Relaxed structures from a DFT study of the aqueous oxidation of the Si-Ge bond of SiH2(OH)-GeH3 (a cluster model of SiGe) by HO2⁻; 3 further explicit waters, multistep oxidation

They can include metastable forms and fragments. Learned potentials proposed many of the starting structures.

The reactants' complex (1 Ge, 13 H, 6 O and 1 Si atoms, charge -1, singlet), relaxed in B3LYP-D4 in a continuum of water:
21
pbc="F F F"
O -1.041 -0.432 -0.581
Si 0.141 -1.139 -1.428
Ge 2.271 -1.004 -0.323
O -0.078 2.571 -1.075
O -1.427 2.105 -0.844
O -3.39 -1.629 -0.236
O 0.937 2.265 1.424
O -0.555 0.059 1.965
H 0.328 2.521 -0.165
H -0.122 -2.594 -1.659
H 0.317 -0.537 -2.787
H 3.363 -1.81 -1.073
H 2.806 0.443 -0.201
H 2.22 -1.573 1.116
H -1.3 1.095 -0.775
H -2.502 -1.186 -0.364
H -3.488 -1.707 0.724
H 1.844 1.951 1.284
H 0.431 1.451 1.689
H -0.749 -0.184 1.008
H -0.006 -0.666 2.301

The products' complex (1 Ge, 13 H, 6 O and 1 Si atoms, charge -1, singlet), relaxed in B3LYP-D4 in a continuum of water:
21
pbc="F F F"
O 1.568 0.245 -1.082
Si 1.769 -1.057 -0.178
Ge -0.935 -2.408 0.757
O 0.515 -1.313 0.895
O 1.318 2.536 0.178
O -2.4 1.056 0.023
O -0.32 1.15 1.957
O -0.792 0.539 -2.197
H 1.436 1.675 -0.34
H 2.986 -0.961 0.681
H 1.871 -2.305 -0.997
H -0.448 -3.831 1.073
H -1.919 -1.879 1.807
H -1.472 -2.292 -0.678
H 0.784 3.106 -0.395
H -1.853 0.885 -0.778
H -1.742 1.115 0.749
H -0.015 0.254 1.689
H 0.245 1.751 1.417
H 0.131 0.427 -1.798
H -0.725 1.307 -2.783

An intermediate (1 Ge, 13 H, 6 O and 1 Si atoms, charge -1, singlet), relaxed in B3LYP-D4 in a continuum of water:
21
pbc="F F F"
O -2.059 -0.787 0.967
Si -1.115 0.707 0.627
Ge 0.939 -0.228 1.492
O 0.368 3.074 0.943
O -0.247 2.233 -0.069
O 0.654 -1.364 -2.515
O -1.169 -2.65 -0.766
O 1.606 1.204 -1.767
H -2.074 -1.061 1.897
H -1.865 1.563 1.593
H -1.488 0.573 -0.812
H 0.793 -0.693 2.968
H 2.178 0.711 1.476
H 1.378 -1.496 0.716
H 0.963 1.638 -1.147
H 0.027 -1.735 -1.856
H 0.929 -0.486 -2.173
H -1.928 -2.931 -1.298
H -1.544 -2.01 -0.1
H 1.253 2.681 1.057
H 2.401 1.059 -1.232
